Relaxed crystal structures

InGaSeS (P-3m1), relaxed in HSE06+D3:
{"group": "P-3m1", "cell": {"a": 3.777, "c": 15.874}, "sites": [["In", "2d", "1/3", "2/3", 0.1667], ["Ga", "2d", "1/3", "2/3", 0.3308], ["Se", "2d", "1/3", "2/3", 0.5973], ["S", "2d", "1/3", "2/3", 0.9085]]}

Ge2SeS (P21/m), relaxed in HSE06+D3:
{"group": "P2_1/m", "cell": {"a": 10.724, "b": 3.715, "c": 4.482, "beta": 90.27}, "sites": [["Ge", "2e", 0.1179, 0.25, 0.1433], ["Ge", "2e", 0.3685, 0.75, 0.6154], ["S", "2e", 0.148, 0.75, 0.4923], ["Se", "2e", 0.3482, 0.25, -0.0034]]}

As2Se2S (P21/c), relaxed in HSE06+D3:
{"group": "P2_1/n", "cell": {"a": 11.856, "b": 9.518, "c": 4.139, "beta": 91.17}, "sites": [["As", "4e", 0.2569, 0.1894, 0.8879], ["As", "4e", 0.4782, 0.3268, 0.3632], ["Se", "4e", 0.3968, 0.1094, 0.5181], ["S", "4e", 0.3399, 0.3976, 0.0108], ["Se", "4e", 0.1149, 0.2971, 0.5374]]}

B4Se5S (P21/c), relaxed in HSE06+D3:
{"group": "P2_1/c", "cell": {"a": 4.028, "b": 11.071, "c": 22.442, "beta": 120.82}, "sites": [["B", "4e", -0.0933, 0.5478, 0.1807], ["B", "4e", 0.055, 0.286, 0.2447], ["B", "4e", -0.0538, 0.3242, 0.0982], ["B", "4e", -0.0321, 0.1033, 0.0096], ["Se", "4e", -0.0091, 0.455, 0.2594], ["Se", "4e", -0.1305, 0.4964, 0.095], ["Se", "4e", 0.0581, 0.2057, 0.1688], ["Se", "4e", -0.0817, 0.2759, 0.012], ["Se", "4e", 0.0478, 0.9688, 0.0717], ["S", "4e", -0.1476, 0.7106, 0.1764]]}

B8Se6S9 (P63/m), relaxed in HSE06+D3:
{"group": "P6_3/m", "cell": {"a": 14.259, "c": 7.006}, "sites": [["B", "2c", "1/3", "2/3", 0.25], ["B", "2d", "2/3", "1/3", 0.25], ["B", "6h", 0.3306, 0.4527, 0.25], ["B", "6h", 0.4928, 0.3955, 0.25], ["S", "6h", 0.4746, 0.5118, 0.25], ["S", "6h", 0.2521, 0.5209, 0.25], ["S", "6h", 0.637, 0.4416, 0.25], ["Se", "6h", 0.2377, 0.2977, 0.25], ["Se", "6h", 0.3731, 0.25, 0.25]]}

B3SeS4 (P21/m), relaxed in HSE06+D3:
{"group": "P2_1/m", "cell": {"a": 8.218, "b": 7.113, "c": 11.565, "beta": 91.4}, "sites": [["B", "2e", -0.0542, 0.25, 0.6342], ["B", "2e", 0.9217, 0.25, 0.8964], ["B", "2e", 0.1466, 0.25, 0.082], ["B", "2e", 0.384, 0.25, 0.2872], ["B", "2e", 0.2907, 0.25, 0.5299], ["B", "2e", 0.64, 0.25, 0.472], ["Se", "2e", 0.7681, 0.25, 1.0195], ["Se", "2e", -0.0436, 0.25, 0.174], ["S", "2e", 0.8145, 0.25, 0.7565], ["S", "2e", 0.1646, 0.25, 0.657], ["S", "2e", 0.8613, 0.25, 0.4887], ["S", "2e", 0.1359, 0.25, 0.9264], ["S", "2e", 0.3571, 0.25, 0.1321], ["S", "2e", 0.4989, 0.25, 0.5872], ["S", "2e", 0.5989, 0.25, 0.3188], ["S", "2e", 0.2155, 0.25, 0.383]]}

B3SeS4 (P1), relaxed in HSE06+D3:
{"group": "P1", "cell": {"a": 8.252, "b": 3.984, "c": 11.532, "alpha": 112.67, "beta": 91.1, "gamma": 71.38}, "sites": [["B", "1a", 0.9458, 0.25, 0.6342], ["B", "1a", 0.9303, 0.2458, 0.897], ["B", "1a", 0.1608, 0.2051, 0.0766], ["B", "1a", 0.3945, 0.2014, 0.2814], ["B", "1a", 0.2941, 0.2431, 0.5297], ["B", "1a", 0.6431, 0.2334, 0.4722], ["Se", "1a", 0.7762, 0.2706, 0.0254], ["Se", "1a", 0.9676, 0.2441, 0.1757], ["S", "1a", 0.8172, 0.2581, 0.7603], ["S", "1a", 0.1643, 0.2479, 0.6563], ["S", "1a", 0.8634, 0.2325, 0.487], ["S", "1a", 0.1512, 0.1944, 0.9188], ["S", "1a", 0.3751, 0.1684, 0.1217], ["S", "1a", 0.4982, 0.2541, 0.5902], ["S", "1a", 0.6073, 0.2044, 0.3147], ["S", "1a", 0.2234, 0.2166, 0.3791]]}

B3SeS4 (Pm), relaxed in HSE06+D3:
{"group": "Pm", "cell": {"a": 8.248, "b": 6.979, "c": 11.529, "beta": 91.03}, "sites": [["B", "1a", 0.9458, 0, 0.6342], ["B", "1a", 0.9265, 0, 0.8976], ["B", "1a", 0.1518, 0, 0.0823], ["B", "1a", 0.3868, 0, 0.2868], ["B", "1a", 0.2931, 0, 0.5303], ["B", "1a", 0.6407, 0, 0.4737], ["Se", "1a", 0.775, 0, 0.0232], ["Se", "1a", 0.9639, 0, 0.1769], ["S", "1a", 0.8169, 0, 0.7586], ["S", "1a", 0.1642, 0, 0.6565], ["S", "1a", 0.861, 0, 0.4887], ["S", "1a", 0.1409, 0, 0.9258], ["S", "1a", 0.3619, 0, 0.1311], ["S", "1a", 0.4992, 0, 0.589], ["S", "1a", 0.6004, 0, 0.3193], ["S", "1a", 0.2182, 0, 0.3828], ["B", "1b", 0.0982, 0.5, 0.5096], ["B", "1b", 0.083, 0.5, 0.7729], ["B", "1b", 0.3077, 0.5, 0.9577], ["B", "1b", 0.5408, 0.5, 0.1631], ["B", "1b", 0.4458, 0.5, 0.4063], ["B", "1b", 0.7937, 0.5, 0.3497], ["Se", "1b", 0.9318, 0.5, 0.8979], ["Se", "1b", 0.1189, 0.5, 0.0516], ["S", "1b", 0.9711, 0.5, 0.6349], ["S", "1b", 0.3163, 0.5, 0.5323], ["S", "1b", 0.0138, 0.5, 0.3648], ["S", "1b", 0.2971, 0.5, 0.8014], ["S", "1b", 0.5168, 0.5, 0.0076], ["S", "1b", 0.6515, 0.5, 0.4653], ["S", "1b", 0.7538, 0.5, 0.196], ["S", "1b", 0.3715, 0.5, 0.2592]]}
